Relaxed structures from a DFT study of Ta on Ni's site at the antiphase boundary on (110) in NiAl (Pm-3m)

They can include metastable forms and reference structures, such as a clean host or a free molecule. Learned potentials proposed many of the starting structures, and made any amorphous part.

A guest at one site (Al72Ni71Ta), relaxed in r2SCAN:
144
Lattice="0 8.1003 0 -8.5917 0 0 -1.4319 -2.842 24.3886" pbc="T T T"
Al -7.165 0.417 0.943
Al -4.3 0.417 0.943
Al -1.438 0.416 0.942
Ni -5.732 2.443 0.948
Al -1.437 4.466 0.95
Ni -8.597 6.491 0.949
Ni -5.733 6.492 0.947
Ni -2.869 6.491 0.948
Ni -8.598 2.437 0.951
Ni -2.87 2.443 0.951
Al -7.166 4.465 0.95
Al -4.301 4.466 0.953
Ni -8.597 0.404 2.957
Ni -5.733 0.4 2.956
Ni -2.871 0.402 2.958
Al -7.164 2.428 2.966
Al -4.302 2.429 2.968
Al -1.437 2.43 2.967
Ni -8.597 4.451 2.974
Ni -5.74 4.451 2.974
Ni -2.864 4.453 2.974
Al -7.167 6.479 2.965
Al -4.301 6.477 2.965
Al -1.436 6.479 2.965
Al -7.162 0.399 4.978
Al -4.302 0.397 4.976
Al -1.441 0.399 4.978
Ni -8.597 2.424 4.981
Ni -5.737 2.424 4.986
Ni -2.867 2.424 4.984
Al -7.171 4.449 5.001
Al -4.303 4.448 4.986
Al -1.432 4.448 5
Ni -8.598 6.479 4.981
Ni -5.741 6.469 4.975
Ni -2.863 6.469 4.975
Ni -8.598 0.397 6.979
Ni -5.73 0.397 6.995
Ni -2.875 0.396 6.995
Al -7.164 2.421 7.006
Al -4.302 2.416 7.002
Al -1.44 2.421 7.006
Ni -2.881 4.449 7.012
Ni -5.724 4.451 7.012
Al -7.173 6.46 7.005
Al -4.303 6.472 6.982
Al -1.431 6.459 7.006
Ni -8.598 4.439 7.054
Al -7.124 0.373 8.972
Al -4.303 0.365 9.044
Al -1.481 0.373 8.969
Ni -8.597 2.371 9.047
Ni -5.717 2.4 9.034
Ni -2.889 2.4 9.033
Al -7.155 4.404 9.038
Al -4.303 4.411 9.039
Al -1.449 4.404 9.039
Ni -5.709 6.433 8.996
Ni -2.895 6.432 8.996
Ni -8.599 6.445 9.085
Al -4.302 2.34 11.039
Al -7.159 2.473 11.043
Al -1.445 2.475 11.04
Al -7.019 6.279 11.019
Al -1.585 6.276 11.019
Al -4.302 6.449 11.025
Ni -5.767 0.352 11.073
Ni -2.837 0.351 11.07
Ni -8.596 4.449 11.056
Ni -5.663 4.369 11.084
Ni -2.941 4.369 11.084
Ta -8.601 0.221 11.223
Ni -7.152 -0.386 13.224
Ni -1.447 -0.389 13.224
Ni -4.3 -0.344 13.193
Al -2.826 1.649 13.24
Al -5.77 1.651 13.243
Ni -4.299 3.63 13.22
Ni -7.13 3.761 13.209
Ni -1.47 3.759 13.21
Al -8.595 5.74 13.218
Al -8.593 1.796 13.347
Al -5.682 5.703 13.268
Al -2.916 5.703 13.269
Al -8.596 -0.34 15.225
Al -5.718 -0.341 15.235
Al -2.879 -0.342 15.235
Ni -4.296 1.677 15.219
Al -8.595 3.735 15.226
Al -5.728 3.7 15.23
Al -2.869 3.702 15.231
Ni -7.144 5.741 15.24
Ni -1.452 5.741 15.241
Ni -7.149 1.697 15.275
Ni -1.45 1.697 15.274
Ni -4.3 5.724 15.26
Ni -7.164 -0.365 17.245
Ni -1.434 -0.364 17.246
Ni -4.299 -0.367 17.253
Al -8.595 1.672 17.266
Al -5.724 1.664 17.269
Al -2.875 1.663 17.269
Ni -7.158 3.701 17.253
Ni -4.299 3.681 17.261
Ni -1.44 3.7 17.254
Al -8.596 5.718 17.255
Al -5.73 5.716 17.269
Al -2.868 5.716 17.268
Al -8.595 -0.372 19.273
Al -5.733 -0.371 19.276
Al -2.867 -0.371 19.276
Ni -7.165 1.652 19.284
Ni -4.3 1.655 19.29
Ni -1.434 1.651 19.282
Al -8.595 3.677 19.277
Al -5.733 3.678 19.279
Al -2.866 3.677 19.278
Ni -7.167 5.698 19.278
Ni -4.299 5.705 19.286
Ni -1.434 5.698 19.278
Al -8.596 -2.405 21.296
Al -5.733 -2.403 21.296
Al -2.867 -2.402 21.298
Ni -7.167 -0.382 21.296
Ni -4.3 -0.374 21.298
Ni -1.433 -0.382 21.295
Al -8.596 1.646 21.3
Al -5.735 1.645 21.301
Al -2.865 1.646 21.301
Ni -7.165 3.672 21.302
Ni -4.299 3.674 21.294
Ni -1.436 3.673 21.301
Ni -7.164 -2.411 23.312
Ni -4.302 -2.415 23.311
Ni -1.436 -2.411 23.312
Al -8.597 -0.386 23.317
Al -5.733 -0.387 23.316
Al -2.868 -0.387 23.316
Ni -7.164 1.641 23.32
Ni -4.3 1.636 23.317
Ni -1.437 1.641 23.322
Al -8.597 3.662 23.318
Al -5.731 3.662 23.316
Al -2.869 3.662 23.317

A guest at one site (Al72Ni71Ta), relaxed in r2SCAN:
144
Lattice="0 8.1003 0 -8.5917 0 0 -1.4319 -2.842 24.3886" pbc="T T T"
Al -7.165 0.445 0.945
Al -4.301 0.445 0.941
Al -1.437 0.445 0.945
Ni -8.597 2.47 0.925
Ni -5.736 2.472 0.922
Ni -2.867 2.473 0.924
Al -7.167 4.499 0.934
Al -4.302 4.499 0.93
Al -1.435 4.5 0.934
Ni -8.597 6.523 0.953
Ni -5.738 6.521 0.953
Ni -2.865 6.522 0.951
Al -7.165 2.486 2.942
Al -4.302 2.481 2.924
Al -1.437 2.486 2.943
Ni -8.597 4.514 2.949
Ni -5.734 4.51 2.941
Ni -2.868 4.509 2.941
Ni -8.597 0.464 2.965
Ni -5.734 0.454 2.965
Ni -2.869 0.454 2.965
Al -7.168 6.538 2.977
Al -4.301 6.538 2.966
Al -1.434 6.538 2.976
Ni -8.596 2.509 4.939
Ni -5.707 2.504 4.925
Ni -2.897 2.503 4.926
Al -7.166 0.472 4.987
Al -4.302 0.479 4.999
Al -1.436 0.472 4.987
Al -7.16 4.542 4.966
Al -4.302 4.535 4.953
Al -1.442 4.542 4.967
Ni -8.597 6.555 5.036
Ni -5.723 6.565 4.997
Ni -2.879 6.565 4.997
Al -7.062 2.547 6.877
Al -1.541 2.547 6.874
Ni -5.754 0.489 7.042
Ni -2.85 0.489 7.041
Al -4.302 2.496 6.994
Ni -8.596 4.518 7.019
Ni -5.681 4.572 6.981
Ni -2.924 4.573 6.981
Al -7.162 6.545 7.019
Al -1.44 6.545 7.019
Al -4.302 6.585 7.018
Ni -8.597 0.507 7.051
Ta -8.598 2.383 8.964
Ni -5.716 2.411 9.046
Ni -2.886 2.413 9.045
Al -7.094 4.521 9.04
Al -1.506 4.523 9.038
Al -7.079 0.284 9.133
Al -1.524 0.282 9.131
Al -4.301 0.395 9.084
Al -4.301 4.43 9.059
Ni -8.596 6.461 9.056
Ni -5.693 6.454 9.068
Ni -2.911 6.454 9.066
Ni -5.684 0.317 11.143
Ni -2.912 0.316 11.143
Ni -8.599 0.361 11.103
Al -7.111 2.362 11.125
Al -4.3 2.386 11.056
Al -1.491 2.363 11.125
Ni -8.594 4.372 11.054
Ni -5.734 4.409 11.088
Ni -2.866 4.409 11.087
Al -7.174 6.426 11.072
Al -4.301 6.408 11.071
Al -1.427 6.425 11.071
Ni -7.171 -0.424 13.228
Ni -1.426 -0.427 13.229
Ni -7.153 3.625 13.227
Ni -4.298 3.629 13.214
Ni -1.449 3.625 13.227
Al -8.595 5.634 13.243
Ni -4.302 -0.452 13.252
Al -8.597 1.595 13.276
Al -5.719 1.584 13.274
Al -2.88 1.582 13.274
Al -5.736 5.646 13.256
Al -2.864 5.647 13.255
Al -8.596 -0.425 15.229
Al -5.735 -0.429 15.234
Al -2.865 -0.428 15.233
Ni -7.159 1.6 15.249
Ni -4.3 1.6 15.247
Ni -1.44 1.6 15.249
Al -8.596 3.626 15.224
Al -5.731 3.627 15.227
Al -2.87 3.626 15.226
Ni -4.299 5.646 15.241
Ni -7.168 5.652 15.233
Ni -1.431 5.652 15.233
Ni -7.165 -0.443 17.25
Ni -4.298 -0.438 17.25
Ni -7.165 3.608 17.245
Ni -4.3 3.616 17.244
Ni -1.435 3.608 17.244
Ni -1.436 -0.444 17.25
Al -8.596 1.591 17.261
Al -5.732 1.592 17.265
Al -2.869 1.593 17.264
Al -8.596 5.639 17.259
Al -5.734 5.641 17.258
Al -2.867 5.641 17.258
Al -8.596 -0.418 19.27
Al -5.732 -0.417 19.269
Al -2.869 -0.416 19.271
Ni -7.166 1.607 19.281
Ni -4.301 1.611 19.28
Ni -1.435 1.607 19.278
Al -8.597 3.635 19.271
Al -5.734 3.634 19.269
Al -2.866 3.634 19.27
Ni -7.164 5.66 19.28
Ni -4.3 5.658 19.277
Ni -1.437 5.661 19.278
Al -8.598 -2.422 21.293
Al -5.732 -2.422 21.293
Al -2.868 -2.423 21.293
Ni -7.164 -0.393 21.286
Ni -4.302 -0.397 21.288
Ni -1.437 -0.393 21.285
Al -8.598 1.631 21.29
Al -5.732 1.63 21.291
Al -2.868 1.63 21.29
Ni -7.163 3.657 21.292
Ni -4.301 3.653 21.291
Ni -1.438 3.658 21.296
Ni -7.165 -2.407 23.311
Ni -4.3 -2.407 23.311
Ni -1.436 -2.408 23.315
Al -8.598 -0.384 23.301
Al -5.732 -0.384 23.302
Al -2.869 -0.384 23.301
Ni -7.165 1.642 23.301
Ni -4.3 1.644 23.305
Ni -1.437 1.637 23.306
Al -8.598 3.667 23.313
Al -5.733 3.669 23.315
Al -2.868 3.668 23.313

A guest at one site (Al72Ni71Ta), relaxed in r2SCAN:
144
Lattice="0 8.1003 0 -8.5917 0 0 -1.4319 -2.842 24.3886" pbc="T T T"
Al -7.16 0.437 0.921
Al -4.3 0.436 0.917
Al -1.441 0.437 0.921
Ni -8.597 2.458 0.923
Ni -5.737 2.465 0.927
Ni -2.864 2.466 0.926
Al -7.171 4.489 0.948
Al -4.301 4.49 0.933
Al -1.431 4.489 0.948
Ni -8.597 6.516 0.934
Ni -5.737 6.511 0.939
Ni -2.865 6.51 0.939
Ni -8.597 0.446 2.915
Ni -5.721 0.445 2.936
Ni -2.879 0.444 2.939
Al -7.167 2.479 2.945
Al -4.3 2.471 2.93
Al -1.435 2.479 2.946
Ni -8.596 4.498 3.01
Ni -5.723 4.497 2.962
Ni -2.879 4.496 2.962
Al -7.168 6.515 2.957
Al -4.301 6.521 2.951
Al -1.434 6.514 2.959
Al -7.105 0.463 4.898
Al -1.496 0.462 4.902
Ni -5.7 2.495 4.946
Ni -2.903 2.495 4.946
Al -4.3 0.449 4.984
Ni -8.597 2.47 4.989
Al -7.158 4.503 4.988
Al -4.301 4.51 4.987
Al -1.444 4.503 4.988
Ni -8.596 6.548 5.017
Ni -5.721 6.521 4.977
Ni -2.882 6.52 4.976
Ni -5.724 0.441 7.037
Ni -2.881 0.441 7.038
Al -4.3 2.448 7.015
Al -7.087 2.563 6.994
Al -1.515 2.559 6.994
Ni -8.599 4.493 7.034
Ni -5.686 4.49 7.04
Ni -2.913 4.491 7.038
Al -7.086 6.412 7.044
Al -1.514 6.416 7.042
Al -4.301 6.52 7.028
Ta -8.591 0.44 7.069
Ni -8.597 2.374 9.042
Al -4.301 0.382 9.088
Ni -5.73 2.408 9.065
Ni -2.875 2.409 9.066
Al -7.163 4.431 9.082
Al -4.3 4.414 9.084
Al -1.439 4.432 9.082
Ni -5.695 6.428 9.098
Ni -2.906 6.43 9.096
Ni -8.596 6.472 9.067
Al -7.075 0.357 9.199
Al -1.525 0.358 9.193
Ni -8.597 0.369 11.128
Ni -5.711 0.362 11.134
Ni -2.89 0.362 11.134
Al -7.171 2.413 11.06
Al -4.301 2.398 11.061
Al -1.431 2.412 11.059
Ni -8.598 4.433 11.059
Ni -5.723 4.414 11.092
Ni -2.877 4.413 11.092
Al -7.161 6.435 11.071
Al -4.3 6.441 11.08
Al -1.441 6.436 11.071
Ni -7.162 -0.405 13.223
Ni -4.301 -0.401 13.224
Ni -1.441 -0.405 13.223
Ni -4.302 3.649 13.218
Ni -7.168 3.661 13.204
Ni -1.433 3.661 13.203
Al -8.597 1.622 13.256
Al -5.735 1.626 13.258
Al -2.865 1.626 13.258
Al -8.597 5.671 13.252
Al -5.731 5.668 13.257
Al -2.87 5.668 13.257
Al -8.597 -0.403 15.22
Al -5.733 -0.401 15.223
Al -2.869 -0.4 15.223
Ni -7.167 1.62 15.234
Ni -4.301 1.628 15.235
Ni -1.433 1.621 15.234
Al -8.596 3.648 15.216
Al -5.736 3.648 15.217
Al -2.866 3.647 15.215
Ni -7.165 5.671 15.234
Ni -4.3 5.675 15.234
Ni -1.438 5.672 15.235
Ni -7.166 -0.425 17.242
Ni -4.301 -0.418 17.242
Ni -1.435 -0.426 17.24
Ni -7.164 3.629 17.239
Ni -4.299 3.63 17.234
Ni -1.437 3.63 17.237
Al -5.732 5.66 17.25
Al -8.597 1.61 17.254
Al -5.734 1.61 17.253
Al -2.867 1.61 17.253
Al -8.596 5.657 17.252
Al -2.87 5.66 17.253
Al -8.598 -0.402 19.263
Al -5.732 -0.403 19.262
Al -2.868 -0.403 19.262
Ni -7.164 1.624 19.273
Ni -4.3 1.62 19.274
Ni -1.437 1.623 19.275
Al -8.597 3.646 19.263
Al -5.732 3.646 19.261
Al -2.868 3.646 19.262
Ni -7.163 5.674 19.268
Ni -4.303 5.67 19.269
Ni -1.437 5.674 19.268
Al -8.596 -2.416 21.279
Al -5.732 -2.417 21.282
Al -2.87 -2.417 21.279
Ni -7.164 -0.389 21.28
Ni -4.302 -0.388 21.283
Ni -1.438 -0.391 21.284
Al -8.598 1.635 21.287
Al -5.733 1.635 21.29
Al -2.868 1.635 21.287
Ni -7.165 3.66 21.284
Ni -4.301 3.659 21.283
Ni -1.437 3.664 21.289
Ni -7.165 -2.411 23.289
Ni -4.301 -2.409 23.29
Ni -1.437 -2.412 23.289
Al -8.596 -0.385 23.299
Al -5.733 -0.385 23.301
Al -2.869 -0.384 23.299
Ni -7.169 1.638 23.308
Ni -4.296 1.64 23.306
Ni -1.436 1.638 23.309
Al -8.596 3.663 23.306
Al -5.733 3.664 23.306
Al -2.87 3.663 23.305

A guest at one site (Al72Ni71Ta), relaxed in r2SCAN:
144
Lattice="0 8.1003 0 -8.5917 0 0 -1.4319 -2.842 24.3886" pbc="T T T"
Al -7.093 0.385 0.831
Al -1.51 0.385 0.831
Al -4.301 0.399 0.93
Ni -5.723 2.43 0.937
Ni -2.882 2.431 0.936
Al -7.16 4.446 0.938
Al -4.302 4.439 0.934
Al -1.442 4.447 0.937
Ni -8.596 6.481 0.939
Ni -5.702 6.452 0.909
Ni -2.901 6.452 0.908
Ni -8.597 2.402 0.964
Ta -8.596 0.418 2.971
Ni -5.721 0.415 2.983
Ni -2.881 0.416 2.982
Al -4.301 2.432 2.986
Al -7.088 2.54 3.001
Al -1.514 2.539 2.999
Ni -8.597 4.466 2.98
Ni -5.688 4.466 2.981
Ni -2.914 4.467 2.979
Al -7.089 6.395 2.96
Al -1.513 6.396 2.958
Al -4.301 6.503 2.972
Al -4.301 0.442 5.034
Ni -8.598 2.463 5.013
Ni -5.701 2.488 5.049
Ni -2.9 2.488 5.048
Al -7.159 4.493 5.025
Al -4.3 4.503 5.028
Al -1.443 4.494 5.024
Ni -8.596 6.534 4.989
Ni -5.721 6.512 5.019
Ni -2.879 6.513 5.018
Al -7.102 0.457 5.126
Al -1.499 0.456 5.124
Ni -8.597 4.504 7.003
Al -7.166 6.514 7.047
Al -1.435 6.513 7.047
Ni -8.599 0.453 7.109
Ni -5.722 0.454 7.089
Ni -2.88 0.454 7.09
Al -7.165 2.481 7.059
Al -4.3 2.473 7.071
Al -1.437 2.481 7.059
Ni -5.72 4.507 7.054
Ni -2.882 4.507 7.054
Al -4.3 6.524 7.051
Al -7.161 0.417 9.101
Al -4.301 0.416 9.106
Al -1.441 0.416 9.101
Ni -8.597 2.438 9.081
Ni -5.737 2.442 9.081
Ni -2.864 2.442 9.081
Al -7.17 4.468 9.07
Al -4.3 4.468 9.085
Al -1.431 4.468 9.07
Ni -8.596 6.496 9.068
Ni -5.736 6.489 9.07
Ni -2.866 6.49 9.069
Al -7.166 6.485 11.049
Al -4.3 6.484 11.05
Al -1.436 6.485 11.049
Ni -8.596 0.404 11.102
Ni -5.732 0.402 11.101
Ni -2.868 0.403 11.102
Al -7.166 2.437 11.056
Al -4.301 2.437 11.056
Al -1.436 2.438 11.057
Ni -8.596 4.455 11.08
Ni -5.738 4.455 11.08
Ni -2.863 4.456 11.079
Ni -7.167 -0.374 13.209
Ni -4.301 -0.371 13.208
Ni -1.434 -0.374 13.207
Al -8.596 1.649 13.245
Al -5.732 1.647 13.244
Al -2.867 1.648 13.245
Ni -7.162 3.682 13.204
Ni -4.301 3.683 13.199
Ni -1.439 3.684 13.203
Al -8.596 5.698 13.236
Al -5.733 5.7 13.234
Al -2.868 5.7 13.236
Al -8.597 -0.381 15.208
Al -5.732 -0.382 15.207
Al -2.867 -0.382 15.207
Ni -7.163 1.646 15.224
Ni -4.299 1.642 15.224
Ni -1.437 1.646 15.227
Al -8.597 3.668 15.203
Al -5.732 3.668 15.203
Al -2.868 3.668 15.203
Ni -7.163 5.695 15.215
Ni -4.302 5.692 15.215
Ni -1.436 5.695 15.214
Ni -7.163 -0.419 17.226
Ni -4.3 -0.417 17.229
Ni -1.437 -0.422 17.231
Al -8.598 1.613 17.242
Al -5.733 1.613 17.245
Al -2.867 1.613 17.242
Ni -7.164 3.632 17.222
Ni -4.3 3.631 17.221
Ni -1.436 3.634 17.226
Al -8.596 5.664 17.231
Al -5.732 5.664 17.232
Al -2.869 5.664 17.231
Al -8.596 3.636 19.246
Al -5.733 3.636 19.245
Al -2.869 3.636 19.245
Ni -7.165 5.662 19.241
Ni -4.301 5.663 19.243
Ni -1.437 5.663 19.241
Al -8.596 -0.412 19.252
Al -5.733 -0.411 19.25
Al -2.869 -0.411 19.252
Ni -7.171 1.612 19.267
Ni -4.296 1.614 19.265
Ni -1.436 1.612 19.267
Al -5.733 -2.435 21.25
Al -8.593 -2.436 21.257
Al -2.872 -2.436 21.257
Ni -7.167 -0.406 21.272
Ni -4.298 -0.406 21.271
Ni -1.437 -0.413 21.272
Al -8.603 1.613 21.288
Al -5.733 1.613 21.274
Al -2.864 1.613 21.288
Ni -7.169 3.639 21.26
Ni -4.297 3.638 21.261
Ni -1.438 3.644 21.259
Ni -1.436 -2.446 23.248
Ni -7.15 -2.445 23.26
Ni -4.316 -2.445 23.262
Al -8.598 -0.412 23.294
Al -5.733 -0.42 23.292
Al -2.868 -0.412 23.295
Ni -7.154 1.603 23.3
Ni -4.312 1.602 23.3
Ni -1.437 1.603 23.348
Al -8.597 3.621 23.282
Al -5.734 3.63 23.272
Al -2.869 3.621 23.283

A guest at one site (Al72Ni71Ta), relaxed in r2SCAN:
144
Lattice="0 8.1003 0 -8.5917 0 0 -1.4319 -2.842 24.3886" pbc="T T T"
Ta -8.597 2.437 0.946
Al -7.088 0.318 0.955
Al -1.515 0.317 0.954
Al -4.301 0.423 0.954
Ni -5.719 2.439 0.956
Ni -2.883 2.44 0.954
Al -4.301 4.455 0.954
Al -7.088 4.559 0.957
Al -1.513 4.56 0.955
Ni -8.596 6.489 0.955
Ni -5.69 6.489 0.959
Ni -2.913 6.489 0.957
Ni -8.596 0.428 2.983
Ni -5.71 0.4 3.016
Ni -2.89 0.401 3.016
Al -4.3 2.44 3.003
Ni -8.598 4.45 2.984
Ni -5.709 4.477 3.016
Ni -2.891 4.477 3.015
Al -7.16 6.49 2.996
Al -4.3 6.49 2.999
Al -1.441 6.49 2.995
Al -7.098 2.442 3.095
Al -1.503 2.441 3.094
Al -7.166 0.414 5.036
Al -4.301 0.422 5.044
Al -1.435 0.414 5.036
Ni -5.718 2.447 5.048
Ni -2.882 2.446 5.05
Al -7.165 4.481 5.035
Al -4.3 4.473 5.045
Al -1.436 4.481 5.036
Ni -8.597 6.496 4.969
Ni -5.722 6.498 5.017
Ni -2.879 6.498 5.017
Ni -8.598 2.449 5.066
Al -7.17 6.503 7.031
Al -4.301 6.503 7.045
Al -1.43 6.503 7.031
Ni -8.597 0.437 7.064
Ni -5.737 0.431 7.064
Ni -2.865 0.431 7.062
Al -7.161 2.453 7.058
Al -4.3 2.453 7.065
Al -1.441 2.453 7.059
Ni -8.597 4.481 7.063
Ni -5.736 4.487 7.063
Ni -2.865 4.487 7.063
Al -7.166 0.406 9.08
Al -4.3 0.407 9.08
Al -1.436 0.407 9.08
Ni -8.597 2.432 9.077
Ni -5.734 2.431 9.076
Ni -2.866 2.431 9.078
Al -7.166 4.458 9.081
Al -4.3 4.457 9.081
Al -1.436 4.458 9.08
Ni -8.598 6.483 9.057
Ni -5.737 6.481 9.06
Ni -2.864 6.483 9.059
Al -7.167 6.481 11.042
Al -4.3 6.48 11.04
Al -1.435 6.482 11.043
Ni -8.596 0.405 11.079
Ni -5.733 0.399 11.078
Ni -2.869 0.4 11.082
Al -7.164 2.432 11.05
Al -4.301 2.431 11.05
Al -1.437 2.431 11.052
Ni -8.597 4.449 11.081
Ni -2.866 4.45 11.083
Ni -5.732 4.451 11.082
Ni -7.166 -0.371 13.192
Ni -4.302 -0.375 13.193
Ni -1.435 -0.371 13.191
Al -8.597 1.647 13.235
Al -5.731 1.646 13.233
Al -2.869 1.647 13.235
Ni -7.163 3.678 13.2
Ni -4.301 3.676 13.201
Ni -1.437 3.677 13.203
Al -8.596 5.694 13.23
Al -5.732 5.696 13.23
Al -2.867 5.695 13.231
Al -8.596 -0.382 15.19
Al -5.732 -0.383 15.191
Al -2.869 -0.383 15.19
Ni -7.163 1.642 15.212
Ni -4.301 1.643 15.215
Ni -1.437 1.639 15.216
Al -8.597 3.667 15.202
Al -5.733 3.668 15.204
Al -2.868 3.668 15.202
Ni -7.165 5.693 15.211
Ni -4.3 5.693 15.21
Ni -1.436 5.696 15.213
Ni -7.165 -0.413 17.202
Ni -4.3 -0.413 17.203
Ni -1.437 -0.413 17.203
Al -8.596 1.619 17.232
Al -5.733 1.62 17.231
Al -2.869 1.62 17.232
Ni -7.17 3.636 17.227
Ni -4.296 3.637 17.225
Ni -1.436 3.636 17.229
Al -8.596 5.667 17.231
Al -5.733 5.667 17.23
Al -2.869 5.667 17.23
Al -8.592 -0.404 19.228
Al -5.733 -0.404 19.22
Al -2.873 -0.404 19.228
Ni -7.167 1.624 19.247
Ni -4.298 1.624 19.247
Ni -1.438 1.618 19.246
Al -5.733 3.647 19.245
Ni -7.168 5.669 19.247
Ni -4.298 5.669 19.246
Ni -1.437 5.674 19.245
Al -8.602 3.646 19.258
Al -2.864 3.646 19.258
Ni -7.149 -0.397 21.236
Ni -4.317 -0.397 21.238
Ni -1.436 -0.398 21.224
Al -8.598 -2.433 21.263
Al -5.733 -2.425 21.257
Al -2.869 -2.433 21.264
Al -8.598 1.634 21.264
Al -5.734 1.628 21.257
Al -2.869 1.634 21.264
Ni -7.155 3.653 21.276
Ni -4.311 3.653 21.276
Ni -1.438 3.653 21.322
Al -8.524 -0.401 23.195
Al -2.943 -0.402 23.194
Ni -7.143 -2.44 23.281
Ni -4.323 -2.44 23.281
Ni -1.437 -2.414 23.312
Al -5.734 -0.402 23.293
Ni -7.143 1.636 23.28
Ni -4.325 1.637 23.28
Ni -1.437 1.607 23.314
Al -8.591 3.648 23.301
Al -5.734 3.649 23.299
Al -2.875 3.648 23.301
